Relaxed point defects in AlSiNC (P3m1)

Each is one defect in a periodic cell, named by the atoms that it adds and removes. Nearby atoms may have rearranged, and its site needn't be the most stable one. Unless it was free, the lattice is the bulk crystal's, which may come from another functional.

N in place of one Si atom (Al16C16N17Si15, charge -1), loosely relaxed in r2SCAN:
64
Lattice="7.7927 -2.6995 5.0559 7.7927 -2.6995 -5.0559 1.5585 8.0984 5.0559" pbc="T T T"
N 7.801 -0.891 -2.958
N 10.913 -2.698 -1.844
N 5.799 0.246 -1.764
N 9.813 0.267 -1.759
Al 13.893 -2.627 0.094
Al 6.201 0.02 0.086
Al 9.4 0.03 0.093
Al 12.475 0.001 0.15
Al 10.914 2.707 0.149
Al 9.348 5.247 0.094
Al 10.897 -2.694 0.153
Al 3.129 -0.007 0.161
Al 4.683 2.705 0.157
Al 7.791 2.687 0.152
C 7.8 -0.894 0.665
C 12.47 -3.616 0.767
C 4.676 -0.902 0.785
C 10.926 -0.904 0.784
C 3.113 1.788 0.767
C 6.233 1.805 0.768
C 9.355 1.819 0.785
C 7.778 4.51 0.767
C 15.58 -3.602 0.905
Si 7.771 -0.911 2.417
Si 12.461 -3.521 2.539
Si 4.643 -0.911 2.515
Si 10.907 -0.906 2.516
Si 13.955 -0.934 2.548
Si 6.256 1.808 2.504
Si 9.344 1.806 2.516
Si 12.45 1.787 2.502
Si 3.144 1.885 2.541
Si 1.645 4.48 2.541
Si 4.722 4.527 2.537
Si 7.859 4.457 2.539
Si 10.842 4.455 2.548
N 7.771 -2.671 3.199
N 10.826 -2.685 3.204
N 6.246 -0.03 3.199
N 9.317 -0.015 3.207
N 15.589 0.003 3.212
N 12.437 0.072 3.197
N 7.761 2.624 3.204
N 10.96 2.637 3.196
N 4.776 2.68 3.201
N 14.004 2.687 3.213
N 6.255 5.411 3.211
N 3.15 5.497 3.201
N 9.347 4.904 3.294
Al 9.351 5.362 5.143
Al 9.481 0.075 5.159
Al 7.792 2.714 5.217
Al 10.917 2.705 5.213
Al 14.002 2.686 5.224
Al 6.25 5.409 5.217
C 6.254 1.794 5.834
C 9.339 1.802 5.823
C 4.684 4.504 5.802
C 7.79 4.502 5.841
C 10.913 4.497 5.825
C 3.123 7.22 5.834
C 12.454 1.793 5.852
Si 7.766 4.477 7.571
Si 10.927 4.515 7.561

N in place of one Si atom (Al16C16N17Si15, charge -3), loosely relaxed in r2SCAN:
64
Lattice="7.7927 -2.6995 5.0559 7.7927 -2.6995 -5.0559 1.5585 8.0984 5.0559" pbc="T T T"
N 7.77 -0.418 -3.009
N 10.912 -2.704 -1.831
N 5.772 0.224 -1.736
N 9.877 0.289 -1.73
Al 13.968 -2.652 -0.001
Al 6.171 0.019 0.095
Al 9.414 0.02 0.104
Al 4.608 2.72 0.114
Al 7.797 2.662 0.136
Al 10.908 -2.692 0.167
Al 3.099 0 0.172
Al 12.511 -0.032 0.232
Al 10.917 2.693 0.169
Al 9.363 5.362 0.216
C 7.785 -0.887 0.664
C 6.195 1.822 0.735
C 12.494 -3.607 0.752
C 15.532 -3.577 0.825
C 4.647 -0.915 0.777
C 10.927 -0.914 0.803
C 3.054 1.793 0.787
C 9.354 1.801 0.803
C 7.783 4.477 0.754
Si 14.622 -1.521 2.315
Si 7.755 -0.914 2.426
Si 12.445 -3.495 2.531
Si 4.618 -0.929 2.509
Si 10.902 -0.841 2.546
Si 12.369 1.742 2.535
Si 6.232 1.815 2.475
Si 9.32 1.8 2.533
Si 3.148 1.879 2.549
Si 1.736 4.491 2.531
Si 7.851 4.477 2.523
Si 10.819 4.47 2.547
Si 4.738 4.53 2.554
N 6.188 -0.039 3.131
N 7.765 -2.679 3.217
N 10.818 -2.678 3.214
N 15.743 -0.096 3.198
N 9.23 -0.024 3.191
N 7.752 2.625 3.191
N 4.79 2.672 3.214
N 10.923 2.717 3.2
N 13.997 2.657 3.223
N 6.255 5.391 3.221
N 3.202 5.507 3.215
N 12.06 0.215 3.305
N 9.321 4.957 3.284
Al 9.339 5.371 5.141
Al 9.359 0.065 5.165
Al 7.814 2.707 5.195
Al 10.936 2.726 5.208
Al 14.016 2.677 5.234
Al 6.231 5.39 5.232
C 6.293 1.763 5.806
C 9.384 1.825 5.812
C 4.675 4.482 5.828
C 10.908 4.518 5.838
C 3.124 7.186 5.847
C 12.461 1.802 5.874
C 7.784 4.49 5.85
Si 7.768 4.429 7.586
Si 10.924 4.538 7.581

N in place of one Si atom (Al16C16N17Si15, charge -5), loosely relaxed in r2SCAN:
64
Lattice="7.7927 -2.6995 5.0559 7.7927 -2.6995 -5.0559 1.5585 8.0984 5.0559" pbc="T T T"
N 8.125 -0.648 -3.378
N 10.921 -2.706 -1.825
N 9.896 0.179 -1.668
N 5.786 0.287 -1.698
Al 13.957 -2.68 0.111
Al 6.19 0.029 0.127
Al 9.414 0.046 0.124
Al 7.756 2.731 0.143
Al 10.961 2.745 0.115
Al 9.32 5.348 0.13
Al 10.9 -2.698 0.182
Al 3.099 0.02 0.17
Al 12.492 0.009 0.166
Al 4.698 2.714 0.176
C 7.796 -0.893 0.726
C 9.359 1.865 0.739
C 12.453 -3.588 0.834
C 4.653 -0.914 0.776
C 10.939 -0.903 0.771
C 3.146 1.809 0.785
C 6.241 1.801 0.806
C 7.78 4.508 0.83
Si 1.054 3.487 2.166
Si 4.614 -0.895 2.517
Si 7.771 -0.928 2.5
Si 10.922 -0.852 2.505
Si 6.26 1.808 2.535
Si 9.37 1.823 2.487
Si 12.433 1.813 2.545
Si 12.488 -3.475 2.582
Si 13.981 -0.889 2.583
Si 3.189 1.863 2.556
Si 7.881 4.498 2.574
Si 10.833 4.489 2.561
Si 4.748 4.61 2.578
N 9.415 0.05 3.079
N 10.814 -2.57 3.222
N 6.158 -0.011 3.164
N 12.36 0.102 3.219
N 7.784 2.591 3.223
N 4.825 2.711 3.229
N 10.94 2.655 3.221
N 13.972 2.779 3.237
N 6.359 5.404 3.24
N 15.206 0.198 3.32
N 9.36 4.927 3.348
N 3.557 5.661 3.313
Al 9.41 -0.052 5.011
Al 7.799 2.653 5.241
Al 9.351 5.349 5.199
Al 6.253 5.389 5.231
Al 10.885 2.669 5.309
Al 14.031 2.72 5.265
C 7.772 -0.894 5.384
C 9.343 1.704 5.776
C 6.224 1.783 5.864
C 12.484 1.806 5.877
C 4.688 4.501 5.853
C 7.787 4.467 5.858
C 10.915 4.488 5.855
C 3.103 7.232 5.869
Si 7.728 4.438 7.602
Si 10.978 4.484 7.607
N 9.305 5.335 8.239

N in place of one Si atom (Al16C16N17Si15, charge -7), loosely relaxed in r2SCAN:
64
Lattice="7.7927 -2.6995 5.0559 7.7927 -2.6995 -5.0559 1.5585 8.0984 5.0559" pbc="T T T"
N 7.076 -1.37 -3.018
Si 5.411 -0.923 -2.764
N 11.269 -2.205 -1.686
N 9.832 0.315 -1.73
N 5.691 0.361 -1.651
Al 9.374 0.014 0.102
Al 3.008 0.068 0.124
Al 10.892 2.681 0.121
Al 10.97 -2.6 0.172
Al 6.104 0.041 0.182
Al 12.487 0.017 0.171
Al 4.69 2.728 0.184
Al 7.803 2.674 0.188
C 7.751 -0.929 0.638
C 12.501 -3.562 0.676
C 7.825 4.472 0.683
C 4.543 -0.871 0.824
C 6.234 1.827 0.806
C 9.346 1.781 0.825
C 3.122 1.863 0.817
C 10.915 -0.84 0.863
Si 8.239 5.053 2.292
Si 3.837 -0.941 2.438
Si 7.714 -0.885 2.441
Si 12.441 1.734 2.526
Si 10.874 4.065 2.496
Si 4.949 4.6 2.526
Si 10.799 -0.931 2.597
Si 13.904 -0.911 2.57
Si 9.263 1.667 2.59
Si 6.384 1.77 2.556
Si 3.27 2.01 2.587
Si 1.666 4.524 2.574
N 6.453 0.086 3.145
N 9.294 -0.068 3.219
N 15.618 -0.025 3.226
N 12.422 0.058 3.228
N 10.854 2.343 3.22
N 13.983 2.463 3.218
N 4.916 2.878 3.219
N 6.444 5.531 3.175
N 3.169 5.557 3.209
N 10.504 -2.5 3.312
N 7.835 2.381 3.299
N 9.514 4.654 3.377
Al 6.244 0.04 5.008
Al 14.072 2.715 5.147
Al 9.388 5.297 5.142
Al 7.801 2.669 5.188
Al 10.924 2.675 5.236
Al 6.263 5.454 5.198
Al 9.263 -0.033 5.364
C 7.664 -0.984 5.727
C 4.685 4.523 5.806
C 7.773 4.483 5.815
C 10.984 4.502 5.813
C 3.042 7.167 5.814
C 6.23 1.79 5.869
C 9.361 1.813 5.883
C 12.527 1.842 5.853
Si 7.729 4.453 7.563
Si 10.925 4.571 7.566
N 9.238 5.378 8.148
Al 9.348 5.369 10.085

N in place of one Si atom (Al16C16N17Si15, charge -2, atomic moments summing to 0.5 μB), loosely relaxed in r2SCAN:
64
Lattice="7.7927 -2.6995 5.0559 7.7927 -2.6995 -5.0559 1.5585 8.0984 5.0559" pbc="T T T"
N 7.817 -0.588 -3.117
N 10.914 -2.695 -1.837
N 5.773 0.241 -1.746
N 9.852 0.266 -1.733
Al 13.971 -2.631 0.098
Al 6.189 0.012 0.093
Al 9.408 0.019 0.102
Al 9.343 5.273 0.131
Al 10.917 -2.699 0.16
Al 3.111 -0.002 0.17
Al 12.479 0 0.155
Al 4.67 2.702 0.157
Al 7.787 2.672 0.159
Al 10.916 2.701 0.151
C 7.796 -0.899 0.67
C 12.499 -3.607 0.765
C 4.661 -0.906 0.79
C 10.933 -0.911 0.794
C 3.089 1.802 0.763
C 6.224 1.796 0.768
C 9.356 1.809 0.789
C 7.774 4.48 0.78
Si 7.774 -0.915 2.428
Si 12.464 -3.524 2.538
Si 13.979 -0.964 2.538
Si 4.633 -0.907 2.521
Si 10.909 -0.905 2.526
Si 6.259 1.796 2.505
Si 9.346 1.79 2.522
Si 12.449 1.78 2.506
Si 3.15 1.888 2.537
Si 1.628 4.45 2.537
Si 4.717 4.528 2.543
Si 7.863 4.458 2.544
Si 10.839 4.455 2.547
N 10.814 -2.687 3.208
N 6.233 -0.038 3.185
N 9.328 -0.019 3.199
N 15.592 -0.017 3.217
N 12.428 0.072 3.204
N 7.768 2.608 3.209
N 10.954 2.628 3.202
N 4.795 2.681 3.198
N 14.008 2.685 3.221
N 6.25 5.411 3.215
N 3.161 5.5 3.204
N 9.348 4.923 3.29
Al 9.352 5.356 5.143
Al 9.399 0.071 5.172
Al 7.793 2.702 5.227
Al 10.918 2.708 5.221
Al 14.017 2.687 5.237
Al 6.242 5.405 5.221
C 7.78 -0.965 5.818
C 6.243 1.804 5.836
C 9.353 1.816 5.829
C 4.679 4.498 5.807
C 7.787 4.499 5.842
C 10.92 4.504 5.826
C 3.121 7.197 5.844
C 12.46 1.796 5.856
Si 7.766 4.467 7.575
Si 10.92 4.516 7.565
N 9.318 5.409 8.252

N in place of one Si atom (Al16C16N17Si15, charge -4, atomic moments summing to 0.6 μB), loosely relaxed in r2SCAN:
64
Lattice="7.7927 -2.6995 5.0559 7.7927 -2.6995 -5.0559 1.5585 8.0984 5.0559" pbc="T T T"
N 8.157 -0.598 -3.297
N 10.928 -2.708 -1.827
N 9.931 0.247 -1.668
N 5.802 0.268 -1.721
Al 13.929 -2.65 0.105
Al 6.194 0.027 0.109
Al 9.421 0.053 0.119
Al 7.764 2.728 0.141
Al 10.958 2.73 0.113
Al 9.363 5.331 0.12
Al 10.888 -2.697 0.176
Al 3.118 0.002 0.169
Al 12.479 0.007 0.164
Al 4.691 2.71 0.177
C 7.801 -0.892 0.68
C 12.447 -3.592 0.808
C 4.669 -0.917 0.782
C 10.93 -0.905 0.785
C 3.147 1.79 0.786
C 6.243 1.802 0.795
C 9.358 1.86 0.761
C 7.792 4.527 0.793
Si 1.056 3.609 2.218
Si 7.763 -0.934 2.44
Si 4.628 -0.91 2.521
Si 10.908 -0.88 2.515
Si 6.265 1.817 2.524
Si 9.343 1.824 2.502
Si 12.418 1.802 2.54
Si 12.487 -3.487 2.564
Si 13.959 -0.896 2.576
Si 3.19 1.874 2.56
Si 7.873 4.515 2.551
Si 10.834 4.487 2.557
Si 4.74 4.603 2.569
N 9.334 -0.014 3.124
N 10.833 -2.595 3.215
N 6.201 -0.02 3.172
N 12.355 0.088 3.22
N 7.779 2.62 3.212
N 10.927 2.646 3.225
N 4.821 2.689 3.226
N 13.969 2.752 3.229
N 6.348 5.406 3.234
N 15.249 0.158 3.297
N 9.353 4.948 3.32
N 3.552 5.654 3.312
Al 9.432 -0.06 5.054
Al 7.79 2.673 5.231
Al 6.253 5.387 5.23
Al 9.35 5.351 5.177
Al 10.887 2.667 5.305
Al 14.016 2.714 5.252
C 7.733 -0.894 5.587
C 9.329 1.702 5.756
C 4.688 4.496 5.849
C 6.225 1.797 5.86
C 12.478 1.797 5.872
C 7.793 4.474 5.858
C 10.907 4.486 5.85
C 3.125 7.218 5.866
Si 7.732 4.444 7.6
Si 10.987 4.473 7.599
N 9.318 5.378 8.244

C in place of one Al atom (Al15C17N16Si16, charge +1), loosely relaxed in r2SCAN:
64
Lattice="7.7927 -2.6995 5.0559 7.7927 -2.6995 -5.0559 1.5585 8.0984 5.0559" pbc="T T T"
Si 7.791 -0.93 -2.472
N 10.891 -2.713 -1.872
N 6.25 0.001 -1.869
N 9.331 -0.01 -1.872
Al 4.693 2.708 0.142
Al 7.86 2.758 0.149
Al 10.854 2.753 0.15
Al 14.046 -2.775 0.151
Al 10.903 -2.71 0.158
Al 3.032 0.028 0.15
Al 6.213 0.037 0.162
Al 9.34 -0.002 0.157
Al 12.477 0.004 0.164
C 9.349 5.397 0.65
C 4.609 -0.873 0.745
C 7.764 -0.886 0.728
C 10.907 -0.902 0.747
C 15.586 -3.915 0.778
C 12.466 -3.594 0.761
C 3.135 1.809 0.756
C 9.356 1.795 0.76
C 6.281 1.864 0.75
C 8.067 4.656 0.776
C 10.637 4.657 0.777
Si 12.454 -3.589 2.499
Si 4.672 -0.902 2.497
Si 7.786 -0.946 2.475
Si 10.904 -0.905 2.491
Si 14.045 -0.895 2.495
Si 3.124 1.803 2.497
Si 6.24 1.807 2.498
Si 9.353 1.781 2.498
Si 12.482 1.811 2.495
Si 4.686 4.498 2.498
Si 7.82 4.515 2.58
Si 10.883 4.512 2.584
N 7.794 -2.697 3.059
N 10.891 -2.704 3.195
N 6.235 -0.012 3.188
N 9.34 -0.016 3.196
N 12.485 0.008 3.178
N 15.604 0.018 3.191
N 4.674 2.697 3.198
N 7.795 2.718 3.184
N 10.919 2.711 3.186
N 14.052 2.706 3.192
N 3.109 5.406 3.186
N 6.251 5.391 3.184
N 9.347 5.397 3.263
Al 9.333 -0.088 5.207
Al 7.803 2.689 5.209
Al 10.932 2.662 5.218
Al 14.112 2.727 5.206
Al 6.23 5.412 5.209
Al 9.343 5.394 5.254
C 6.262 1.744 5.801
C 9.342 1.728 5.8
C 12.548 1.807 5.806
C 4.642 4.549 5.801
C 7.768 4.485 5.788
C 10.908 4.466 5.784
Si 7.836 4.523 7.536
Si 10.864 4.516 7.531
Si 9.348 1.797 7.553

Al in place of one N atom (Al17C16N15Si16, charge -2), loosely relaxed in r2SCAN:
64
Lattice="7.7927 -2.6995 5.0559 7.7927 -2.6995 -5.0559 1.5585 8.0984 5.0559" pbc="T T T"
Si 7.392 -1.08 -2.675
Si 9.278 -2.83 -2.28
N 11.115 -2.479 -1.815
N 6.126 0.13 -1.847
N 9.878 0.34 -1.672
Al 15.534 -5.297 0.067
Al 13.966 -2.654 0.082
Al 6.212 -0.022 0.138
Al 9.427 0.07 0.15
Al 7.704 2.662 0.142
Al 10.91 -2.662 0.158
Al 3.06 0.008 0.245
Al 12.488 0.014 0.176
Al 4.676 2.677 0.191
Al 10.967 2.727 0.223
C 12.447 -3.592 0.744
C 7.827 -0.92 0.666
C 4.633 -0.91 0.765
C 10.93 -0.879 0.833
C 3.11 1.807 0.833
C 6.217 1.753 0.795
C 7.799 4.494 0.785
C 9.339 1.891 0.928
C 10.782 4.572 1
Al 9.27 3.627 1.927
Si 7.772 -1.008 2.447
Si 12.464 -3.567 2.504
Si 4.651 -0.87 2.513
Si 14.011 -0.897 2.524
Si 6.349 1.725 2.544
Si 7.673 5.161 2.52
Si 10.924 -0.988 2.566
Si 12.375 1.7 2.566
Si 3.26 1.973 2.588
Si 1.679 4.524 2.59
Si 4.709 4.532 2.558
Si 9.364 1.408 2.695
N 6.207 -0.109 3.14
N 10.894 -2.694 3.247
N 9.337 -0.283 3.222
N 12.508 -0.064 3.234
N 15.581 0.017 3.233
N 4.847 2.747 3.229
N 13.976 2.678 3.198
N 7.878 2.121 3.313
N 10.845 2.132 3.326
N 3.138 5.526 3.29
N 6.034 5.532 3.252
Al 9.454 5.313 5.08
Al 7.823 2.626 5.186
Al 10.916 2.625 5.201
Al 14.01 2.702 5.187
Al 6.221 5.391 5.239
Al 9.336 -0.004 5.325
C 7.709 -0.828 5.711
C 7.819 4.484 5.749
C 6.233 1.816 5.842
C 10.964 4.445 5.842
C 9.365 1.801 5.919
C 12.493 1.775 5.872
C 4.676 4.498 5.867
Si 7.777 4.46 7.52
Si 10.943 4.488 7.578
N 9.326 5.351 8.213

Al in place of one N atom (Al17C16N15Si16, charge -1, atomic moments summing to 0.5 μB), loosely relaxed in r2SCAN:
64
Lattice="7.7927 -2.6995 5.0559 7.7927 -2.6995 -5.0559 1.5585 8.0984 5.0559" pbc="T T T"
Si 7.417 -1.068 -2.659
Si 9.32 -2.777 -2.403
N 11.088 -2.505 -1.808
N 6.138 0.117 -1.841
N 9.841 0.331 -1.68
Al 15.544 -5.303 0.065
Al 13.974 -2.655 0.1
Al 6.21 -0.016 0.149
Al 10.93 -2.666 0.164
Al 3.081 0.003 0.227
Al 12.492 0.012 0.183
Al 9.428 0.066 0.153
Al 4.668 2.674 0.193
Al 7.707 2.655 0.153
Al 10.973 2.71 0.187
C 7.825 -0.908 0.681
C 12.463 -3.608 0.775
C 4.639 -0.913 0.772
C 10.932 -0.885 0.83
C 3.101 1.795 0.845
C 6.21 1.758 0.798
C 7.82 4.485 0.832
C 9.347 1.884 0.919
C 10.805 4.556 0.951
Al 9.322 3.605 1.908
Si 12.426 -3.546 2.528
Si 7.766 -0.997 2.46
Si 4.653 -0.886 2.52
Si 14.012 -0.898 2.53
Si 6.343 1.73 2.545
Si 4.718 4.529 2.549
Si 10.922 -0.979 2.56
Si 12.369 1.705 2.564
Si 3.256 1.985 2.597
Si 1.667 4.525 2.583
Si 7.701 5.151 2.553
Si 9.354 1.415 2.694
N 10.887 -2.698 3.233
N 9.339 -0.274 3.227
N 6.201 -0.106 3.158
N 12.499 -0.066 3.234
N 15.576 0.016 3.241
N 13.982 2.674 3.212
N 4.839 2.75 3.235
N 7.872 2.146 3.308
N 10.836 2.164 3.312
N 3.142 5.528 3.256
N 6.055 5.53 3.255
Al 9.392 5.337 5.136
Al 7.82 2.621 5.189
Al 10.913 2.62 5.19
Al 14.016 2.689 5.207
Al 6.214 5.391 5.247
Al 9.342 0.003 5.319
C 7.724 -0.833 5.73
C 6.234 1.811 5.848
C 7.797 4.471 5.768
C 10.95 4.458 5.787
C 9.366 1.803 5.913
C 12.49 1.775 5.865
C 4.673 4.496 5.866
Si 7.761 4.454 7.532
Si 10.925 4.489 7.539
N 9.319 5.353 8.207

Al in place of one N atom (Al17C16N15Si16, charge -3, atomic moments summing to 0.4 μB), loosely relaxed in r2SCAN:
64
Lattice="7.7927 -2.6995 5.0559 7.7927 -2.6995 -5.0559 1.5585 8.0984 5.0559" pbc="T T T"
Si 7.426 -1.012 -2.567
Si 9.362 -2.767 -2.355
N 11.193 -2.533 -1.807
N 6.004 0.171 -1.836
N 9.896 0.36 -1.661
Al 15.55 -5.293 0.076
Al 10.914 -2.676 0.145
Al 13.979 -2.676 0.106
Al 6.209 -0.016 0.127
Al 9.421 0.067 0.146
Al 3.075 0.006 0.221
Al 12.479 0.006 0.164
Al 4.681 2.682 0.191
Al 7.723 2.675 0.158
Al 10.965 2.726 0.198
C 12.445 -3.601 0.747
C 7.824 -0.914 0.673
C 4.642 -0.917 0.769
C 10.925 -0.891 0.829
C 3.125 1.804 0.818
C 6.228 1.76 0.798
C 7.815 4.504 0.812
C 9.346 1.893 0.942
C 10.814 4.562 0.938
Al 9.331 3.661 1.947
Si 12.439 -3.553 2.506
Si 7.771 -1.011 2.45
Si 4.688 -0.895 2.519
Si 13.976 -0.894 2.522
Si 6.348 1.712 2.549
Si 10.916 -0.989 2.565
Si 12.368 1.698 2.563
Si 3.217 1.927 2.591
Si 1.67 4.516 2.59
Si 4.687 4.53 2.555
Si 7.678 5.182 2.557
Si 9.354 1.4 2.702
N 10.862 -2.694 3.232
N 9.336 -0.29 3.233
N 6.236 -0.132 3.156
N 12.498 -0.044 3.233
N 15.583 0.01 3.239
N 13.983 2.646 3.199
N 4.841 2.733 3.223
N 6.002 5.54 3.25
N 7.872 2.115 3.32
N 10.837 2.133 3.322
N 3.138 5.537 3.265
Al 9.427 5.339 5.025
Al 7.819 2.622 5.187
Al 10.911 2.627 5.192
Al 14.022 2.697 5.193
Al 6.217 5.387 5.233
Al 9.337 -0.018 5.339
C 7.815 4.479 5.749
C 7.719 -0.838 5.774
C 6.227 1.811 5.836
C 10.936 4.458 5.808
C 9.364 1.796 5.916
C 12.493 1.783 5.866
C 4.669 4.493 5.862
Si 7.763 4.45 7.52
Si 10.926 4.497 7.553
N 9.309 5.346 8.213

Al in place of one C atom (Al17C15N16Si16, charge -1), loosely relaxed in r2SCAN:
64
Lattice="7.7927 -2.6995 5.0559 7.7927 -2.6995 -5.0559 1.5585 8.0984 5.0559" pbc="T T T"
N 10.988 -2.718 -1.873
Si 8.163 -1.336 -1.884
N 5.838 0.198 -1.763
N 9.737 0.347 -1.756
Al 9.16 4.774 -0.083
Al 10.965 -2.67 0.123
Al 14.053 -2.728 0.138
Al 3.161 0.007 0.056
Al 12.493 -0.002 0.111
Al 7.644 2.605 0.118
Al 4.615 2.71 0.108
Al 10.938 2.73 0.084
Al 7.776 -2.579 0.249
Al 6.219 -0.036 0.155
Al 9.316 0.018 0.171
C 10.93 -0.877 0.697
C 9.324 1.919 0.667
C 12.514 -3.626 0.774
C 4.632 -0.915 0.751
C 2.921 1.819 0.758
C 6.095 1.761 0.771
C 7.606 4.417 0.776
Al 1.003 1.198 0.998
C 7.777 -0.803 1.1
Si 10.984 -0.78 2.427
Si 9.455 1.929 2.41
Si 12.451 -3.527 2.529
Si 13.975 -0.96 2.526
Si 4.634 -0.902 2.5
Si 6.168 1.772 2.518
Si 12.472 1.843 2.501
Si 7.693 4.377 2.534
Si 4.648 4.525 2.483
Si 3.052 1.868 2.603
Si 10.858 4.636 2.603
Si 7.645 -0.837 2.849
N 9.823 0.365 3.098
N 10.987 2.83 3.133
N 10.81 -2.64 3.163
N 15.525 -0.059 3.173
N 6.025 0.043 3.246
N 12.524 0.077 3.155
N 7.697 2.599 3.168
N 4.703 2.716 3.16
N 14.014 2.69 3.184
N 6.176 5.381 3.177
N 3.192 5.506 3.158
N 9.171 4.898 3.257
Al 9.62 0.398 4.888
Al 7.749 2.742 5.158
Al 13.938 2.699 5.181
Al 10.896 2.828 5.157
Al 6.206 5.404 5.17
C 6.265 1.753 5.814
C 12.367 1.801 5.781
C 9.322 1.934 5.824
C 4.653 4.512 5.801
C 7.753 4.531 5.779
C 10.93 4.588 5.782
C 3.052 7.35 5.807
Si 7.732 4.405 7.508
Si 10.9 4.528 7.521
Si 9.398 1.849 7.586
N 9.256 5.046 8.218

Al in place of one C atom (Al17C15N16Si16, charge -2, atomic moments summing to 0.5 μB), loosely relaxed in r2SCAN:
64
Lattice="7.7927 -2.6995 5.0559 7.7927 -2.6995 -5.0559 1.5585 8.0984 5.0559" pbc="T T T"
N 11.014 -2.74 -1.867
Si 8.269 -1.209 -1.866
N 9.727 0.35 -1.751
N 5.775 0.23 -1.743
Al 9.162 4.761 -0.086
Al 14.095 -2.756 0.139
Al 10.967 -2.673 0.122
Al 3.138 0.012 0.062
Al 6.185 -0.023 0.141
Al 12.497 -0.009 0.109
Al 7.638 2.604 0.127
Al 4.595 2.71 0.114
Al 10.942 2.734 0.098
Al 7.789 -2.601 0.169
Al 9.326 0.02 0.193
C 10.937 -0.88 0.711
C 9.324 1.926 0.678
C 12.519 -3.623 0.776
C 4.613 -0.918 0.753
C 2.898 1.821 0.754
C 6.085 1.769 0.779
C 7.61 4.417 0.785
C 7.753 -0.817 1.021
Al 0.919 1.209 0.978
Si 10.994 -0.762 2.44
Si 9.465 1.956 2.427
Si 12.441 -3.516 2.529
Si 13.969 -0.964 2.528
Si 4.648 -0.903 2.504
Si 6.156 1.757 2.526
Si 12.473 1.849 2.506
Si 7.718 4.387 2.542
Si 4.654 4.516 2.492
Si 3.013 1.826 2.601
Si 10.859 4.673 2.631
Si 7.674 -0.832 2.772
N 9.882 0.413 3.1
N 11.007 2.841 3.142
N 10.792 -2.639 3.168
N 15.518 -0.07 3.174
N 6.019 0.047 3.237
N 12.535 0.084 3.161
N 7.7 2.586 3.168
N 4.698 2.716 3.166
N 14.03 2.681 3.182
N 6.183 5.375 3.18
N 3.191 5.495 3.164
N 9.188 4.863 3.281
Al 9.558 0.374 4.869
Al 7.75 2.735 5.158
Al 13.945 2.7 5.188
Al 10.902 2.816 5.153
Al 6.207 5.402 5.171
C 6.266 1.742 5.814
C 12.377 1.801 5.79
C 9.326 1.924 5.819
C 4.656 4.506 5.804
C 7.757 4.527 5.773
C 10.934 4.577 5.782
C 3.042 7.356 5.825
Si 7.739 4.396 7.502
Si 10.887 4.523 7.518
Si 9.4 1.854 7.582
N 9.255 5.001 8.215

Si in place of one N atom (Al16C16N15Si17, charge -1), relaxed in r2SCAN:
64
Lattice="7.7927 -2.6995 5.0559 7.7927 -2.6995 -5.0559 1.5585 8.0984 5.0559" pbc="T T T"
Al 7.795 -2.697 -4.833
Si 7.794 -0.709 -2.658
N 11.018 -2.717 -1.883
N 6.204 0.101 -1.881
N 9.39 0.105 -1.882
Al 13.999 -2.675 0.132
Al 3.167 0.015 0.132
Al 6.26 -0.012 0.148
Al 12.466 -0.001 0.136
Al 7.779 2.657 0.134
Al 10.916 2.665 0.132
Al 10.907 -2.711 0.156
Al 9.34 0.005 0.156
Al 4.673 2.699 0.154
Al 7.793 -2.698 0.556
C 7.737 4.468 0.645
C 4.703 -0.917 0.734
C 10.905 -0.901 0.733
C 12.474 -3.602 0.766
C 3.115 1.799 0.763
C 6.214 1.784 0.753
C 9.351 1.808 0.766
C 7.804 -0.836 0.889
Si 7.618 4.399 2.4
Si 11.075 4.407 2.398
Si 12.464 -3.585 2.501
Si 4.707 -0.902 2.485
Si 10.924 -0.891 2.484
Si 14.005 -0.879 2.492
Si 3.127 1.807 2.5
Si 6.216 1.76 2.494
Si 9.362 1.791 2.501
Si 12.474 1.772 2.492
Si 4.631 4.505 2.494
Si 7.803 -0.863 2.613
N 10.954 -2.652 3.211
N 6.204 -0.011 3.209
N 9.414 0.017 3.211
N 12.481 0.009 3.186
N 15.586 -0.034 3.21
N 7.712 2.605 3.181
N 10.98 2.624 3.175
N 4.663 2.694 3.187
N 13.997 2.719 3.21
N 3.091 5.38 3.209
N 6.11 5.38 3.182
N 7.8 -2.694 3.252
Si 9.345 5.397 3.357
Al 9.388 0.037 5.188
Al 7.776 2.717 5.209
Al 10.911 2.73 5.204
Al 13.982 2.71 5.19
Al 6.24 5.378 5.21
C 7.8 -0.836 5.698
C 3.175 7.174 5.698
C 6.221 1.809 5.808
C 9.349 1.834 5.79
C 12.443 1.792 5.809
C 4.676 4.485 5.807
C 7.739 4.47 5.946
C 10.97 4.478 5.945
Si 9.364 1.829 7.541
Si 7.753 4.477 7.669
Si 10.945 4.492 7.669
